Relaxed crystal structures

NaRh2B2 (P6222), relaxed in r2SCAN:
{"group": "P6_222", "cell": {"a": 5.501, "c": 7.98}, "sites": [["Na", "3c", 0.5, 0, 0], ["Rh", "3b", 0, 0, 0.5], ["Rh", "3d", 0.5, 0, 0.5], ["B", "6i", 0.1679, 0.3358, 0]]}

Na3Rh7B6 (F222), relaxed in r2SCAN:
{"group": "F222", "cell": {"a": 5.652, "b": 9.434, "c": 16.127}, "sites": [["Na", "4a", 0, 0, 0], ["Na", "8h", 0.25, 0.25, 0.1544], ["Rh", "8g", 0, 0, 0.4166], ["Rh", "8h", 0.25, 0.25, 0.5785], ["Rh", "4d", 0.25, 0.25, 0.75], ["Rh", "8g", 0, 0, 0.246], ["B", "8f", 0, 0.3294, 0], ["B", "16k", 0.2645, 0.5777, 0.16]]}

Li3Rh4B4 (P-1), relaxed in r2SCAN:
{"group": "P-1", "cell": {"a": 6.822, "b": 5.793, "c": 5.482, "alpha": 75.2, "beta": 58.48, "gamma": 50.1}, "sites": [["Li", "1d", 0.5, 0, 0], ["Li", "1c", 0, 0.5, 0], ["Li", "1b", 0, 0, 0.5], ["Rh", "2i", 0.2385, 0.2454, 0.5144], ["Rh", "2i", 0.5313, 0.4837, 0.2321], ["B", "2i", 0.2028, 0.55, 0.2072], ["B", "2i", 0.5446, 0.2007, 0.5696]]}

MgRh2B2 (C2/c), relaxed in r2SCAN:
{"group": "C2/c", "cell": {"a": 9.221, "b": 5.86, "c": 7.129, "beta": 131.89}, "sites": [["Mg", "4a", 0, 0, 0], ["Rh", "8f", 0.3637, 0.8876, 0.4883], ["B", "8f", 0.6699, 0.8661, 0.7457]]}

NaRh2B2 (Fddd), no spin, relaxed in r2SCAN:
{"group": "Fddd", "origin": 1, "cell": {"a": 5.419, "b": 9.745, "c": 21.098}, "sites": [["Na", "16g", 0, 0, 0.1883], ["Rh", "8a", 0, 0, 0], ["Rh", "8b", 0, 0, 0.5], ["Rh", "16g", 0, 0, 0.3723], ["B", "32h", -0.0009, 0.3428, 0.1899]]}

NaRh2B2 (C2/m), no spin, relaxed in r2SCAN:
{"group": "C2/m", "cell": {"a": 5.489, "b": 15.908, "c": 5.471, "beta": 115.07}, "sites": [["Na", "2a", 0, 0, 0], ["Na", "4h", 0, 0.1694, 0.5], ["Rh", "4g", 0, 0.414, 0], ["Rh", "4g", 0, 0.2458, 0], ["Rh", "4h", 0, 0.4107, 0.5], ["B", "4i", 0.3715, 0, 0.6938], ["B", "8j", 0.3251, 0.1697, 0.1784]]}

NaRh2B2 (Fddd), relaxed in r2SCAN:
{"group": "Fddd", "origin": 1, "cell": {"a": 5.419, "b": 9.745, "c": 21.098}, "sites": [["Na", "16g", 0, 0, 0.1883], ["Rh", "8a", 0, 0, 0], ["Rh", "8b", 0, 0, 0.5], ["Rh", "16g", 0, 0, 0.3723], ["B", "32h", -0.0009, 0.3428, 0.1899]]}
